Relaxed structures from a DFT study of interstitial H near the interface of HfO2/SiO2 on Si(001)

They can include metastable forms and reference structures, such as a clean host or a free molecule. Learned potentials proposed many of the starting structures, and made any amorphous part.

A periodic cell (H9Hf66O260Si244, charge -1), relaxed in HSE06:
579
Lattice="10.8885 10.8885 0 -10.8885 10.8885 0 1.0762 -0.3654 37.9438" pbc="T T T"
O -8.03 13.612 0.146
O 2.858 13.613 0.146
O -2.564 8.11 0.2
O -2.562 18.998 0.2
Si -1.421 9.263 0.264
Si -6.853 14.735 0.289
Si 4.035 14.736 0.289
Si -1.421 20.152 0.263
Si 1.601 1.726 0.422
Si 2.01 7.052 0.374
Si -6.779 9.387 0.426
Si 4.109 9.387 0.425
Si 1.601 12.615 0.422
Si 2.011 17.941 0.373
Si -3.682 6.972 0.498
Si -3.681 17.861 0.496
Si -1.708 3.57 0.62
Si -3.379 12.681 0.58
Si 7.509 12.681 0.581
Si -1.708 14.458 0.617
Si 0.248 8.146 1.545
Si 0.249 19.035 1.542
Si -8.055 10.94 1.621
Si 2.832 10.94 1.619
Si 3.029 5.459 1.715
Si -5.25 8.192 1.746
Si 5.639 8.192 1.744
Si -2.403 10.901 1.714
Si 8.486 10.9 1.714
Si -5.214 13.666 1.66
Si 5.674 13.668 1.66
Si 3.029 16.348 1.715
Si -2.575 5.385 1.8
Si -2.574 16.272 1.797
Si 0.106 2.76 1.854
Si 0.105 13.65 1.853
Si -1.099 6.794 2.993
Si -9.358 9.532 2.995
Si 1.53 9.534 2.994
Si -3.852 9.57 3.045
Si 7.037 9.569 3.043
Si -6.615 12.265 2.977
Si 4.272 12.267 2.975
Si -1.096 17.68 2.988
Si 1.562 4.157 3.065
Si -6.544 6.8 3.123
Si 4.345 6.799 3.122
Si 1.562 15.047 3.064
Si -1.102 1.29 3.188
Si -3.963 4.108 3.155
Si -1.102 12.18 3.188
Si -3.961 14.996 3.153
Si -2.539 2.708 4.428
Si 0.214 5.489 4.434
Si -7.975 8.19 4.38
Si -2.482 8.164 4.366
Si 2.913 8.19 4.377
Si -5.257 10.915 4.38
Si 5.631 10.916 4.375
Si -7.958 13.626 4.372
Si -2.539 13.596 4.429
Si 2.929 13.628 4.371
Si 0.214 16.377 4.434
Si -2.477 19.049 4.359
Si -5.245 5.468 4.532
Si -10.629 10.834 4.49
Si 0.258 10.835 4.49
Si -5.243 16.354 4.529
Si 4.287 9.545 5.748
Si -1.157 4.092 5.763
Si 4.254 4.08 5.794
Si -3.831 6.835 5.797
Si 1.568 6.847 5.77
Si -6.602 9.542 5.754
Si -1.151 9.496 5.788
Si -9.28 12.258 5.779
Si -3.905 12.252 5.772
Si 1.607 12.261 5.778
Si 6.979 12.253 5.768
Si -1.155 14.979 5.764
Si 4.25 14.97 5.795
Si -3.823 17.721 5.79
Si 1.567 17.734 5.772
Si -1.151 20.382 5.785
Si 0.214 2.727 7.116
Si 2.911 5.473 7.12
Si -5.227 8.192 7.129
Si 5.669 8.192 7.113
Si -2.526 10.885 7.103
Si 2.953 10.907 7.147
Si 8.361 10.884 7.096
Si -5.251 13.615 7.131
Si 0.212 13.616 7.122
Si 5.637 13.619 7.129
Si 2.908 16.361 7.126
Si -2.495 5.45 7.155
Si 0.206 8.157 7.156
Si -7.935 10.905 7.153
Si -2.495 16.334 7.157
Si 0.207 19.047 7.158
Si -1.181 1.364 8.451
Si -3.892 4.084 8.485
Si 1.557 4.118 8.47
Si -6.597 6.811 8.478
Si -1.145 6.808 8.528
Si 4.306 6.814 8.46
Si -9.319 9.532 8.491
Si -3.859 9.546 8.491
Si 1.575 9.529 8.482
Si 7.024 9.548 8.484
Si -1.17 12.247 8.463
Si -6.573 12.265 8.517
Si 4.313 12.269 8.511
Si -3.888 14.965 8.49
Si 1.559 15.003 8.478
Si -1.144 17.695 8.528
Si 2.949 2.788 9.816
Si 5.644 5.449 9.84
Si -5.241 5.454 9.848
Si -7.936 8.183 9.849
Si 2.966 8.177 9.826
Si 0.165 10.86 9.815
Si 11.047 10.877 9.807
Si -2.543 13.583 9.847
Si 8.352 13.602 9.835
Si 2.949 13.673 9.826
Si 0.213 5.439 9.87
Si -2.523 8.18 9.87
Si 8.363 8.181 9.863
Si -5.194 10.906 9.862
Si 5.693 10.913 9.855
Si 0.211 16.329 9.877
Si 1.543 1.395 11.047
Si 1.562 12.258 11.055
Si -1.221 4.101 11.181
Si 4.312 4.111 11.248
Si -3.895 6.81 11.207
Si 1.603 6.827 11.177
Si 6.985 6.816 11.199
Si -6.533 9.531 11.196
Si 4.353 9.533 11.178
Si 9.697 9.549 11.247
Si -1.203 14.965 11.18
Si 1.585 17.712 11.209
Si -1.156 9.512 11.258
Si -3.853 12.225 11.288
Si 7.026 12.254 11.262
Si 4.311 15.001 11.253
Si 0.168 2.681 12.411
Si -7.943 10.985 12.362
Si 2.957 10.96 12.393
Si 0.172 13.531 12.415
Si -2.496 5.53 12.57
Si 2.951 5.512 12.581
Si 0.203 8.093 12.559
Si -5.202 8.174 12.628
Si 5.68 8.178 12.613
Si -5.219 13.619 12.623
Si 5.679 13.629 12.631
Si -2.553 16.349 12.55
Si 2.968 16.412 12.601
Si 0.212 19.072 12.557
Si -2.543 10.814 12.695
Si 8.329 10.866 12.682
Si 1.453 4.122 13.707
Si -9.241 9.627 13.718
Si 1.642 9.567 13.702
Si 1.529 14.926 13.683
Si -1.099 12.195 13.913
Si 4.281 12.205 13.897
Si 9.772 12.248 13.905
Si -6.678 12.262 13.874
Si -1.162 17.706 13.904
Si -3.874 4.163 13.957
Si 4.246 6.917 14.022
Si -1.332 7.03 13.979
Si -3.881 15.006 13.994
Si -6.638 6.936 14.052
Si -3.92 9.491 14.149
Si 7.002 9.485 14.125
Si 2.564 2.583 15.022
Si -0.078 5.336 14.979
Si 2.619 13.397 15.04
Si 0.039 16.064 15.035
Si 0.545 0.218 15.135
Si -2.181 3.03 15.145
Si 0.568 11.045 15.139
Si -7.62 8.815 15.185
Si 3.27 8.777 15.183
Si 5.09 10.401 15.2
Si -5.845 10.481 15.15
Si -2.166 13.851 15.154
Si -5.039 5.747 15.304
Si 5.854 5.766 15.284
Si 8.236 7.848 15.438
O 1.541 1.431 15.575
O -1.09 4.161 15.618
O 1.573 12.261 15.566
O -1.058 14.973 15.64
O 7.059 6.766 15.741
O -3.805 6.68 15.803
H 0.766 5.88 16.075
Si -3.299 8.204 16.09
H 0.819 16.686 16.127
O 3.043 3.345 16.381
O 3.028 14.214 16.386
O -2.722 13.092 16.493
O 8.153 13.141 16.478
O 0.312 21.17 16.541
O 0.336 10.251 16.56
H 5.371 10.826 16.601
H -5.577 10.92 16.55
O 5.142 5.391 16.702
O 2.511 8.659 16.669
O 5.098 16.222 16.696
O 2.487 19.573 16.659
O -1.986 18.989 16.932
O -1.965 8.131 17.045
H -4.298 8.785 17.041
Si 1.307 9.36 17.52
Si 1.283 20.279 17.503
Si 2.584 3.399 17.924
Si 2.574 14.276 17.931
O -4.426 14.412 17.917
O -0.836 5.936 18.024
Si -3.025 13.608 17.99
Si 7.869 13.617 17.99
O 6.463 14.416 17.965
O -0.845 16.828 17.986
O 1.071 4 18.071
Si 5.315 4.641 18.108
O 1.058 14.881 18.07
Si 5.298 15.52 18.121
Si -1.068 7.521 18.231
O 0.372 8.256 18.241
Si -1.097 18.417 18.17
O 0.334 19.165 18.193
O -1.661 3.49 18.481
O -8.228 12.808 18.55
O 2.656 12.793 18.542
O -1.675 14.39 18.474
O 3.824 4.217 18.61
Si -0.382 4.506 18.635
O 3.807 15.091 18.627
Si -0.394 15.402 18.627
O -8.932 10.28 18.679
O 1.989 10.259 18.686
O 7.514 12.369 18.933
O -3.385 12.385 18.959
O -4.974 5.58 19.289
O 5.943 5.565 19.285
Si -8.831 11.67 19.499
Si 2.068 11.653 19.498
O -1.86 18.658 19.616
O -1.825 7.743 19.683
O 0.555 1.284 19.884
O 0.564 12.156 19.877
O -4.204 10.085 19.987
O 6.668 10.087 19.969
O -0.173 4.719 20.218
Si 7.539 11.444 20.238
O -0.186 15.632 20.204
Si -3.341 11.446 20.254
O -1.753 11.148 20.481
O 9.125 11.142 20.476
Si -4.519 5.199 20.797
O 2.936 11.506 20.85
Si -4.517 16.081 20.8
O -7.965 11.504 20.851
Si -0.496 1.04 21.056
O -3.073 4.559 21.089
Si -0.481 11.929 21.058
O -3.077 15.431 21.1
Si -1.691 18.886 21.213
Si -1.684 7.992 21.268
Hf -4.888 8.801 21.291
Hf 5.995 8.804 21.282
O -5.625 15.064 21.439
O 5.271 15.061 21.441
O -4.526 6.666 21.509
O 6.363 6.666 21.5
O -3.82 12.12 21.633
O 7.058 12.121 21.618
O -0.538 19.844 21.628
O 3.235 5.783 21.676
O -0.558 8.977 21.688
O 3.248 16.671 21.675
Hf -1.18 4.471 21.819
Hf -1.178 15.365 21.816
O -0.86 2.419 21.905
O -6.733 8.249 21.902
O 4.152 8.247 21.887
O -0.845 13.313 21.899
O 7.846 8.56 22.027
O -1.558 6.581 22.115
O -3.05 8.549 22.061
O -1.575 17.472 22.061
O 2.837 3.173 22.176
Si 3.874 4.392 22.196
O 1.554 7.736 22.159
O 2.837 14.063 22.171
Si 3.88 15.277 22.196
O 1.559 18.615 22.154
O 0.173 0.295 22.334
O 0.2 11.197 22.335
Si 3.012 7.213 22.376
Si 3.016 18.097 22.38
O -5.462 10.265 22.575
O 5.431 10.262 22.572
Hf -7.765 11.946 22.76
Hf 3.123 11.952 22.758
Hf 0.699 20.143 23.131
O 0.378 4.813 23.155
Hf 0.71 9.265 23.154
O 0.383 15.71 23.15
Hf -3.324 6.635 23.333
O -8.291 9.982 23.281
O 2.612 9.987 23.283
Hf -3.317 17.531 23.315
Hf -4.314 11.751 23.517
Hf 6.575 11.754 23.509
O -6.008 12.832 23.567
O 4.878 12.831 23.565
O 1.584 1.838 23.728
O 1.591 12.735 23.738
O -4.431 5.012 23.837
O -4.424 15.91 23.831
Hf -0.454 1.561 23.948
O 3.834 4.619 23.852
Hf -0.448 12.457 23.947
O 3.835 15.504 23.853
O -2.04 15.769 23.945
O -2.045 4.871 23.963
O 3.345 7.231 24.048
O 5.878 7.617 24.049
O -2.481 12.888 24.004
O 8.401 12.881 24.004
O -5.016 7.613 24.062
Hf -6.444 9.208 24.124
Hf 4.449 9.211 24.125
O 3.341 18.114 24.053
Hf 1.837 3.848 24.18
Hf 1.839 14.742 24.181
Hf -0.473 6.052 24.723
O 0.57 7.85 24.673
O -0.246 10.638 24.737
O 10.637 10.63 24.735
Hf -0.471 16.94 24.726
O 0.568 18.736 24.663
O -2.174 7.45 24.79
O -2.17 18.34 24.778
O -4.671 10.17 24.894
O 6.22 10.172 24.889
Hf 5.038 5.933 24.993
Hf -3.392 14.511 25.016
Hf 7.493 14.506 25.023
Hf 5.034 16.816 25.001
O -7.178 11.232 25.078
O 3.713 11.233 25.086
O 0.112 3.074 25.265
O 0.11 13.971 25.264
O 1.367 5.502 25.454
O -4.32 12.582 25.521
O 6.563 12.58 25.521
O 1.366 16.391 25.459
Hf -6.358 13.089 25.701
Hf 4.527 13.087 25.705
O 2.71 3.023 25.897
O 2.709 13.917 25.9
O -5.308 14.91 25.937
O 5.577 14.908 25.948
Hf 2.153 7.33 26.014
O -7.184 8.788 26.027
O 3.706 8.788 26.027
Hf 2.151 18.222 26.013
O -4.197 6.281 26.34
O 6.691 6.286 26.335
O 3.749 6.037 26.511
O -2.278 9.781 26.521
O 8.608 9.78 26.518
O 3.745 16.928 26.515
O -1.104 6.012 26.606
O -1.109 16.901 26.604
Hf -4.06 10.66 26.75
Hf 6.828 10.662 26.748
Hf -2.59 7.591 26.785
Hf 8.297 7.593 26.778
Hf -0.36 10.445 26.793
Hf 10.527 10.442 26.789
O 1.456 0.786 26.863
O -2.909 3.765 26.919
O 1.281 9.137 26.879
Hf -7.868 10.485 26.913
Hf 3.021 10.483 26.918
O 1.459 11.677 26.866
O -2.907 14.657 26.913
O 1.279 20.024 26.876
O -0.962 1.468 27.049
O -0.959 12.359 27.051
Hf 0.934 2.723 27.162
Hf 0.935 13.614 27.163
O -6.199 11.808 27.351
O 4.688 11.811 27.357
O -4.385 8.844 27.565
O 6.5 8.846 27.563
Hf -4.382 4.93 27.905
Hf -4.382 15.821 27.899
O -0.916 7.946 28.024
O -0.916 18.835 28.019
O 1.939 6.914 28.07
O 1.937 17.804 28.07
O -0.506 3.926 28.205
O -3.631 12.044 28.18
O 7.257 12.042 28.181
O -0.506 14.818 28.204
O 2.236 3.799 28.324
O 2.236 14.69 28.326
Hf -2.019 13.401 28.383
Hf 8.87 13.398 28.385
Hf 3.377 5.481 28.496
O -5.985 14.589 28.479
O 4.902 14.591 28.489
Hf 3.376 16.372 28.5
O -2.866 17.076 28.547
O -2.864 6.184 28.551
Hf -0.932 5.87 28.745
Hf -0.935 16.762 28.744
O 5.214 6.416 28.849
O -5.675 6.417 28.851
O -8.116 9.728 28.878
O 2.774 9.726 28.882
O -0.268 10.341 28.871
O 10.619 10.34 28.87
Hf 0.83 8.522 28.979
Hf 0.829 19.412 28.977
Hf -5.298 12.783 29.202
Hf 5.59 12.782 29.205
O 0.918 1.88 29.364
Hf -5.124 8.354 29.393
Hf 5.766 8.353 29.392
O 0.918 12.771 29.366
O -3.594 14.367 29.412
O 7.295 14.363 29.416
O -5.488 10.504 29.654
O 5.402 10.504 29.657
O -7.164 12.411 29.901
O 3.725 12.41 29.904
O 0.176 6.946 30.112
O 0.172 17.837 30.111
Hf 2.352 2.985 30.206
Hf 2.353 13.874 30.207
O -1.625 12.769 30.269
O 9.264 12.767 30.271
O 2.891 5.118 30.379
O -3.514 8.231 30.378
O 7.375 8.232 30.378
O 2.888 16.009 30.382
Hf -7.284 10.383 30.529
Hf 3.607 10.382 30.531
Hf 0.001 11.385 30.585
Hf 10.889 11.384 30.585
O -1.347 4.652 30.766
O -1.347 15.542 30.764
O -6.473 8.501 30.902
O 4.417 8.5 30.903
O 0.899 9.368 30.885
O 0.902 20.257 30.884
O -5.036 13.39 31.246
O 5.853 13.388 31.25
Hf -2.963 14.139 31.402
Hf 7.926 14.138 31.404
O 1.94 0.856 31.607
O 1.939 11.743 31.609
O 1.064 3.695 31.671
O 1.064 14.583 31.671
Si -3.173 8.418 31.944
Si 7.715 8.418 31.944
Si -0.304 4.502 31.979
Si -0.305 15.391 31.978
O 3.512 3.398 32.063
O -3.816 4.929 32.094
Hf 0.274 7.872 32.143
O 3.512 14.288 32.064
O -3.816 15.818 32.093
Hf 0.274 18.761 32.142
O -1.715 7.854 32.193
O -1.715 18.743 32.193
O 2.403 7.222 32.26
O -3.419 9.961 32.329
O 7.469 9.961 32.331
O -1.009 10.996 32.28
O 9.88 10.993 32.28
O 2.402 18.112 32.26
Hf 2.519 5.197 32.463
Si -6.061 13.492 32.515
Si 4.827 13.492 32.516
Hf 2.518 16.086 32.464
O 0.357 5.821 32.617
O -3.071 12.605 32.634
O 7.819 12.604 32.636
O 0.356 16.71 32.616
O -7.681 9.849 32.702
O 3.208 9.848 32.703
O -4.375 7.598 32.761
O 6.513 7.598 32.761
Si -2.475 11.147 32.932
Si 8.415 11.146 32.934
O -6.644 12.013 32.876
O 4.243 12.014 32.878
O 4.736 5.964 32.952
Hf -6.829 7.965 32.964
Hf 4.06 7.964 32.964
Si -8.152 11.37 32.997
Si 2.735 11.369 32.998
O 4.736 16.853 32.953
O -1.106 3.598 33.094
Si -4.505 5.95 33.103
Si 6.384 5.949 33.102
O -1.107 14.487 33.093
O 0.293 8.718 33.934
O -5.461 14.196 33.855
O 5.427 14.196 33.855
O 0.293 19.607 33.933
O 1.917 0.787 34.315
O 1.916 11.674 34.317
O 2.446 5.222 34.422
O 2.445 16.111 34.422
O -3.698 5.848 34.515
O -3.698 16.736 34.514
O -2.622 10.966 34.553
O 8.268 10.965 34.555
Si -0.898 3.44 34.753
O 3.421 7.634 34.818
Si -0.898 14.329 34.752
O 3.42 18.524 34.818
O 0.625 2.885 35.098
O 0.625 13.773 35.096
O -1.627 7.461 35.25
O -1.626 18.349 35.249
O 3.486 2.526 35.337
O -1.259 4.91 35.303
O -2.091 13.396 35.267
O 3.486 13.414 35.337
O 8.798 13.396 35.268
O -1.258 15.799 35.302
Si 2.449 6.471 35.443
Si -0.135 8.14 35.368
Si -5.778 13.677 35.384
Si 5.11 13.676 35.384
Si 2.449 17.36 35.443
Si -0.135 19.029 35.368
Si 1.956 1.949 35.457
Si -2.405 6.062 35.487
O -4.685 12.459 35.519
O 6.204 12.459 35.52
Si 1.956 12.837 35.457
Si -2.405 16.951 35.486
Si -3.073 12.135 35.57
Si 7.815 12.135 35.571
O 0.942 6.993 35.724
O 0.942 17.882 35.725
O -0.085 9.216 36.611
O -5.454 14.678 36.627
O 5.434 14.678 36.627
O -0.086 20.106 36.61
O 1.873 1.249 36.913
O 2.871 5.908 36.906
O 1.872 12.139 36.913
O 2.871 16.796 36.905
O -3.031 6.003 36.981
O -3.031 16.892 36.98
O -2.739 11.682 37.071
O 8.149 11.682 37.072
H -0.161 3.625 37.229
H -5.058 9.595 37.158
H 5.829 9.594 37.155
H -0.159 14.512 37.227
O -6.786 7.892 37.892
O 4.101 7.892 37.894
